Relaxed structures: Fm-3m PbS(100) on P63mc BeO(10-10)

2 cells of PbS(100) on 3 of BeO(10-10), with [011] along [0001]; the film is strained by +3.9% and −4.0% in the plane and +0.2% along its normal. The learned potential PET-MAD placed the film on the substrate, for up to three pairs of terminations. DFT then relaxed up to 6 Å on each side of the interface, with the rest of the substrate held and the rest of the film rigid, and the same atoms of each slab alone.

The interface (42 Be, 42 O, 16 Pb and 16 S atoms), relaxed in r2SCAN+rVV10:
116
Lattice="0 4.3662 0 -8.0661 0 0 0 0 51.2" pbc="T T F"
O -5.379 2.743 6.707
O -2.69 2.743 6.707
O -0.001 2.743 6.707
Be -5.379 4.226 6.929
Be -2.69 4.226 6.929
Be -0.002 4.226 6.929
Be -6.723 2.197 7.341
Be -4.034 2.197 7.341
Be -1.345 2.197 7.341
O -6.724 0.538 7.406
O -4.035 0.538 7.406
O -1.346 0.538 7.406
O -6.723 2.722 8.999
O -4.034 2.722 8.999
O -1.345 2.722 8.999
Be -6.722 4.351 9.03
Be -4.033 4.351 9.03
Be -1.344 4.351 9.03
O -5.377 0.537 9.757
O -2.689 0.537 9.757
O 0 0.537 9.757
Be -5.378 2.193 9.751
Be -2.689 2.193 9.751
Be -0.001 2.193 9.751
Be -5.377 0 11.312
Be -2.689 0 11.312
Be 0 0 11.312
O -5.377 2.716 11.312
O -2.689 2.716 11.312
O 0 2.716 11.312
O -6.722 0.533 12.088
O -4.033 0.533 12.088
O -1.344 0.533 12.088
Be -6.722 2.183 12.088
Be -4.033 2.183 12.088
Be -1.344 2.183 12.088
Be -6.722 0 13.64
Be -4.033 0 13.64
Be -1.344 0 13.64
O -6.722 2.716 13.64
O -4.033 2.716 13.64
O -1.344 2.716 13.64
O -5.377 0.533 14.416
O -2.689 0.533 14.416
O 0 0.533 14.416
Be -5.377 2.183 14.416
Be -2.689 2.183 14.416
Be 0 2.183 14.416
Be -5.377 0 15.969
Be -2.689 0 15.969
Be 0 0 15.969
O -5.377 2.716 15.969
O -2.689 2.716 15.969
O 0 2.716 15.969
O -6.722 0.533 16.745
O -4.033 0.533 16.745
O -1.344 0.533 16.745
Be -6.722 2.183 16.745
Be -4.033 2.183 16.745
Be -1.344 2.183 16.745
Be -6.724 0.009 18.303
Be -4.033 0.008 18.302
Be -1.341 0.007 18.302
O -6.731 2.721 18.306
O -4.033 2.72 18.293
O -1.336 2.719 18.307
Be -5.391 2.18 19.036
Be -2.675 2.179 19.037
O -5.377 0.542 19.061
O -2.688 0.541 19.061
O 0 0.536 19.06
Be 0 2.175 19.096
Be -0.001 0.01 20.648
O -5.373 2.726 20.62
O -2.693 2.726 20.62
Be -5.404 0.01 20.664
Be -2.662 0.01 20.664
O 0.001 2.714 20.721
Be -4.033 2.086 21.111
O -6.734 0.551 21.343
O -4.032 0.571 21.347
O -1.332 0.553 21.343
Be -6.683 2.108 21.366
Be -1.383 2.11 21.367
Pb -0.001 0.248 23.722
S -6.072 2.517 23.652
S -1.992 2.516 23.651
Pb -4.033 0.263 23.82
S 0 0.237 26.705
Pb -6.059 2.435 26.706
Pb -2.009 2.436 26.707
S -4.035 0.24 26.777
Pb -4.034 0.26 29.671
Pb -0.001 0.26 29.671
S -6.05 2.443 29.671
S -2.017 2.443 29.671
S -4.034 0.26 32.649
S -0.001 0.26 32.649
Pb -6.05 2.443 32.649
Pb -2.017 2.443 32.649
Pb -4.034 0.26 35.627
Pb -0.001 0.26 35.627
S -6.05 2.443 35.627
S -2.017 2.443 35.627
S -4.034 0.26 38.605
S -0.001 0.26 38.605
Pb -6.05 2.443 38.605
Pb -2.017 2.443 38.605
Pb -8.064 0.26 41.71
Pb -4.031 0.26 41.71
S -6.047 2.441 41.752
S -2.014 2.441 41.752
S -4.033 0.258 44.483
S 0 0.258 44.483
Pb -6.048 2.442 44.526
Pb -2.014 2.442 44.526

The strained slab of Fm-3m PbS(100) alone (16 Pb and 16 S atoms), relaxed in r2SCAN+rVV10:
32
Lattice="0 4.3662 0 -8.0661 0 0 0 0 34.56" pbc="T T F"
Pb -4.035 0.117 6.89
Pb -0.002 0.116 6.888
S -6.053 2.494 6.941
S -2.022 2.492 6.94
S -8.062 0.241 9.671
S -4.029 0.242 9.672
Pb -6.048 2.406 9.72
Pb -2.015 2.409 9.72
Pb -4.035 0.22 12.817
Pb -0.002 0.22 12.817
S -6.052 2.403 12.817
S -2.019 2.403 12.817
S -4.035 0.22 15.795
S -0.002 0.22 15.795
Pb -6.052 2.403 15.795
Pb -2.019 2.403 15.795
Pb -4.035 0.22 18.773
Pb -0.002 0.22 18.773
S -6.052 2.403 18.773
S -2.019 2.403 18.773
S -4.035 0.22 21.751
S -0.002 0.22 21.751
Pb -6.052 2.403 21.751
Pb -2.019 2.403 21.751
Pb -4.033 0.22 24.856
Pb 0 0.22 24.856
S -6.049 2.401 24.898
S -2.016 2.401 24.898
S -4.035 0.218 27.629
S -0.002 0.218 27.629
Pb -6.049 2.401 27.672
Pb -2.016 2.401 27.672
